Relaxed point defects in Hf3W2P6O24 (R3)

Each is one defect in a periodic cell, named by the atoms that it adds and removes. Nearby atoms may have rearranged, and its site needn't be the most stable one. Unless it was free, the lattice is the bulk crystal's, which may come from another functional.

One W vacancy (Hf12O96P24W7), relaxed in r2SCAN+U:
139
Lattice="-8.8124 -5.0879 7.2284 0 10.1757 7.2284 -17.6248 10.1757 7.2284" pbc="T T T"
O -1.697 0.214 1.159
P -2.534 0.118 2.408
O -3.496 1.4 2.495
W -4.384 2.556 4.131
O -5.161 -0.959 4.546
O -7.099 4.953 4.571
O -0.699 6.504 4.699
O -5.319 3.709 5.747
P -5.564 -0.285 5.834
O -4.894 1.154 5.765
P -10.166 2.944 5.834
P -6.258 5.001 5.839
O -7.068 -0.086 5.939
O -9.524 1.572 5.904
O -5.341 6.207 5.904
P -9.999 7.323 5.857
P -1.187 7.264 5.939
O -11.505 7.484 5.881
O -2.692 7.549 5.854
O -9.824 3.72 7.099
O -7.097 4.917 7.085
O -9.544 6.626 7.121
Hf -13.277 2.556 7.357
Hf -8.819 10.194 7.353
O -12.4 4.042 8.235
W -8.823 5.054 8.245
O -6.019 2.582 8.318
O -7.815 11.615 8.337
O -12.535 1.032 8.422
O -14.964 2.716 8.386
O -8.011 8.742 8.354
O -10.507 10.362 8.41
O -17.018 8.606 8.46
O -16.588 11.475 8.459
O -10.514 0.122 9.512
O -7.793 1.358 9.51
O -7.884 3.824 9.466
P -11.907 4.747 9.531
O -10.407 4.867 9.512
O -12.548 6.131 9.523
O -8.256 6.526 9.491
P -6.952 2.62 9.555
O -14.945 7.824 9.569
O -6.105 7.772 9.58
P -7.622 7.896 9.597
O -12.254 9.079 9.594
O -3.433 9.074 9.574
P -7.463 12.346 9.632
O -12.681 -1.127 9.749
P -12.002 0.31 9.669
P -15.794 2.613 9.677
P -16.456 7.933 9.69
P -11.352 10.282 9.688
P -16.247 12.32 9.658
O -14.651 12.53 9.723
O -5.88 12.511 9.703
O -16.666 3.902 9.844
O -17.036 6.468 9.827
O -12.256 11.579 9.768
Hf -8.795 0.012 10.647
O -12.384 3.921 10.718
Hf -13.235 7.625 10.657
Hf -4.416 7.653 10.663
O -8.119 8.638 10.834
O -12.427 1.007 10.926
O -14.906 2.53 10.885
O -19.312 10.346 10.894
O -10.486 10.324 10.913
O -7.851 11.555 10.85
O -16.883 8.652 10.96
O -16.58 11.611 10.962
W -17.619 5.102 11.389
W -13.218 12.72 11.365
O -15.871 15.11 11.729
O -18.323 1.536 11.829
O -14.216 6.222 11.788
O -18.521 13.81 11.782
O -9.789 13.881 11.809
O -20.349 7.621 11.878
O -14.031 9.117 11.876
O -22.855 6.333 12.012
O -11.657 7.547 11.988
Hf -13.187 2.582 12.059
Hf -8.787 10.138 12.088
Hf -17.618 10.208 12.074
O -20.545 12.999 12.935
O -18.176 3.698 13.02
O -16.159 5.371 13.023
O -18.61 6.277 13.007
O -13.741 11.299 12.983
O -11.742 12.926 12.987
O -14.174 13.841 12.962
P -15.098 15.15 13.027
O -14.009 4.105 13.145
P -14.574 5.509 13.069
P -19.476 7.597 13.099
P -14.444 9.883 13.098
P -18.952 13.121 13.056
O -14.151 16.34 13.093
O -9.3 3.535 13.218
O -22.677 4.112 13.205
P -23.285 5.509 13.212
P -10.732 7.598 13.19
O -18.543 8.779 13.219
O -9.859 8.851 13.191
O -15.932 10.106 13.239
O -18.433 11.695 13.158
O -9.854 6.371 13.264
O -14.156 6.284 14.307
O -22.711 9.144 14.293
O -18.612 13.842 14.323
O -15.947 15.104 14.256
Hf -8.808 5.058 14.428
O -20.288 7.545 14.412
O -13.972 9.214 14.405
O -18.594 16.644 14.431
O -22.751 6.174 14.521
O -11.579 7.708 14.499
Hf -21.961 12.75 14.566
W -21.955 7.651 15.462
W -13.241 7.703 15.455
O -21.247 11.142 15.526
W -17.616 15.234 15.502
O -21.009 14.11 15.66
O -16.71 11.594 16.734
O -25.683 8.606 16.766
O -16.867 8.642 16.778
O -19.313 10.279 16.766
P -20.804 10.492 16.837
O -21.272 16.286 16.799
O -21.475 9.047 16.938
P -20.658 14.91 16.926
O -19.102 15.052 17.049
Hf -17.608 10.189 17.892
O -21.281 11.26 18.035
O -23.708 12.893 18.029
O -21.103 14.162 18.153
Hf -22.074 12.744 19.292
O -24.79 15.581 20.508
